Relaxed surfaces of Ti3C2O2 (R-3m)

Miller indices refer to the conventional cell with roughly a = 3.0 Å, c = 28.3 Å. A slab's termination, or an adsorbate's site, needn't be the most stable one. Unless it was free, the lattice is the bulk crystal's, which may come from another functional.

A (0001) slab (2 C, 2 O and 3 Ti atoms), relaxed in RPBE:
7
Lattice="3.0284 0 0 -1.5142 2.6227 0 0 0 21.6938" pbc="T T F"
O 0 0 7.325
Ti 0 1.748 8.252
C 1.514 0.874 9.577
Ti 0 0 10.847
C 0 1.748 12.117
Ti 1.514 0.874 13.442
O 0 0 14.368

A (0001) slab with H added as an adsorbate (8 C, 1 H, 8 O and 12 Ti atoms), relaxed in RPBE with the first 16 atoms held:
29
Lattice="6.0568 0 0 -3.0284 5.2454 0 0 0 21.6938" pbc="T T F"
O 0 0 6.075
O 3.028 0 6.075
O -1.514 2.623 6.075
O 1.514 2.623 6.075
Ti 0 1.748 7.002
Ti 3.028 1.748 7.002
Ti -1.514 4.371 7.002
Ti 1.514 4.371 7.002
C 1.514 0.874 8.327
C 4.543 0.874 8.327
C 0 3.497 8.327
C 3.028 3.497 8.327
Ti 0 0 9.597
Ti 3.028 0 9.597
Ti -1.514 2.623 9.597
Ti 1.514 2.623 9.597
C 0 1.74 10.89
C 3.028 1.748 10.881
C -1.521 4.375 10.89
C 1.521 4.375 10.89
Ti 1.565 0.904 12.136
Ti 4.491 0.903 12.136
Ti 3.028 3.438 12.136
Ti 0 3.497 12.184
O 3.028 0.008 13.143
O 1.521 2.618 13.143
O 4.535 2.618 13.143
O 0 0 13.308
H 0.001 0 14.278
